Relaxed structures from a DFT study of these cases:
- HfI4 adsorbed on a full inhibitor layer of trimethoxy(propyl)silane (bound by Si(nPr)(OMe)3 → SiC5H13O2* + CH2O* + ½ H2; 2.0 per nm²) on bare W(110)
- the reaction HfI4 → HfI3* + I* at a full inhibitor layer of trimethoxy(propyl)silane (bound by Si(nPr)(OMe)3 → SiC5H13O2* + CH2O* + ½ H2; 2.0 per nm²) on bare W(110)
- the reaction [CH2O]* + HfI4 → I* + [CH2O]HfI3* at a full inhibitor layer of trimethoxy(propyl)silane (bound by Si(nPr)(OMe)3 → SiC5H13O2* + CH2O* + ½ H2; 2.0 per nm²) on bare W(110)
- HfI4 adsorbed on a full inhibitor layer of trimethoxy(propyl)silane (bound by Si(nPr)(OMe)3 → SiC5H13O2* + CH2O* + ½ H2; 2.0 per nm²), less one molecule per cell, on bare W(110)
- the reaction HfI4 → HfI3* + I* at a full inhibitor layer of trimethoxy(propyl)silane (bound by Si(nPr)(OMe)3 → SiC5H13O2* + CH2O* + ½ H2; 2.0 per nm²), less one molecule per cell, on bare W(110)

They can include metastable forms and reference structures, such as a clean host or a free molecule. Learned potentials proposed many of the starting structures, and made any amorphous part.

A slab (C12H30HfI4O6Si2W84), relaxed in r2SCAN+rVV10 with the first 42 atoms held:
139
Lattice="12.9382 0 0 -5.9863 11.47 0 0 0 25" pbc="T T F"
W 3.862 0.273 6
W 11.586 0.819 6
W 6.373 1.365 6
W 1.159 1.912 6
W 8.883 2.458 6
W 3.669 3.004 6
W -1.545 3.55 6
W 6.179 4.096 6
W 0.965 4.643 6
W 8.69 5.189 6
W 3.476 5.735 6
W -1.738 6.281 6
W 5.986 6.827 6
W 0.772 7.374 6
W 8.497 7.92 6
W 3.283 8.466 6
W -1.931 9.012 6
W 5.793 9.558 6
W 0.579 10.104 6
W -4.635 10.651 6
W 3.09 11.197 6
W 0 0 8.235
W 7.724 0.546 8.235
W 2.51 1.092 8.235
W 10.235 1.639 8.235
W 5.021 2.185 8.235
W -0.193 2.731 8.235
W 7.531 3.277 8.235
W 2.317 3.823 8.235
W 10.042 4.37 8.235
W 4.828 4.916 8.235
W -0.386 5.462 8.235
W 7.338 6.008 8.235
W 2.124 6.554 8.235
W -3.09 7.101 8.235
W 4.635 7.647 8.235
W -0.579 8.193 8.235
W 7.145 8.739 8.235
W 1.931 9.285 8.235
W -3.283 9.832 8.235
W 4.441 10.378 8.235
W -0.772 10.924 8.235
W 1.167 1.917 10.448
W -1.533 3.538 10.441
W 5.768 9.559 10.442
W 3.866 0.277 10.488
W 11.573 0.817 10.457
W 6.363 1.361 10.476
W 8.88 2.457 10.472
W 3.677 2.999 10.482
W 6.175 4.089 10.489
W 0.967 4.662 10.463
W 8.694 5.207 10.483
W 3.479 5.735 10.476
W -1.73 6.281 10.467
W 6.012 6.832 10.459
W 0.804 7.372 10.46
W 8.491 7.921 10.494
W 3.273 8.464 10.486
W -1.946 9.011 10.469
W 0.574 10.111 10.485
W -4.661 10.649 10.455
W 3.071 11.191 10.488
W 10.247 1.651 12.627
W -0.208 2.707 12.595
W 10.087 4.36 12.616
W -0.33 5.467 12.633
W -0.552 8.13 12.596
W -3.304 9.859 12.638
W 6.918 11.459 12.575
W 7.698 0.527 12.657
W 2.438 1.084 12.669
W 5.022 2.134 12.713
W 7.547 3.316 12.683
W 2.385 3.792 12.694
W 4.856 4.897 12.66
W 7.342 6.024 12.67
W 2.157 6.481 12.74
W -3.049 7.181 12.747
W 4.604 7.698 12.654
W 7.149 8.798 12.711
W 1.897 9.273 12.725
W 4.429 10.378 12.662
W -0.79 10.916 12.676
O -2.047 10.013 14.283
O 8.433 6.967 14.409
C -1.941 8.567 14.358
H -0.826 8.367 14.584
C 7.655 8.171 14.788
O 2.396 0.974 14.859
O 4.634 2.155 14.905
Si 2.97 2.644 14.874
Si 3.45 7.891 14.856
O 2.204 9.117 14.879
I 9.425 0.562 15.023
I -1.145 3.959 15.008
Hf 9.021 5.133 14.991
O 2.366 6.55 14.956
I 6.297 4.576 15.197
H -5.012 11.011 15.199
H -2.423 8.206 15.273
H 6.843 7.799 15.42
H 8.317 8.786 15.41
C 1.292 0.496 15.628
H 0.451 1.196 15.589
H 0.403 6.756 15.589
H 6.266 1.248 15.729
H 0.9 10.472 15.676
H 4.759 0.28 15.785
C 5.188 1.279 15.893
C 1.352 6.339 15.932
C 1.38 9.538 15.968
H 5.626 9.54 16.03
H 1.232 5.267 16.063
H 0.611 8.796 16.183
H 4.935 7.073 16.567
C 4.263 7.944 16.563
H 1.608 0.345 16.663
C 2.591 3.078 16.686
H 1.52 3.309 16.747
H 3.458 5.063 16.672
H 4.976 1.675 16.889
H 1.647 6.79 16.882
C 5.067 9.2 16.91
H 1.998 9.694 16.855
H 4.379 10.018 17.146
H 2.714 2.16 17.275
C 3.402 4.198 17.338
H 3.53 7.741 17.356
H 4.436 3.865 17.471
I 9.546 5.778 17.677
H 6.744 8.197 17.854
C 6.018 8.982 18.081
H 6.572 9.893 18.321
H 1.81 4.966 18.597
C 2.841 4.616 18.691
H 5.473 8.677 18.977
H 3.433 5.418 19.139
H 2.836 3.775 19.388
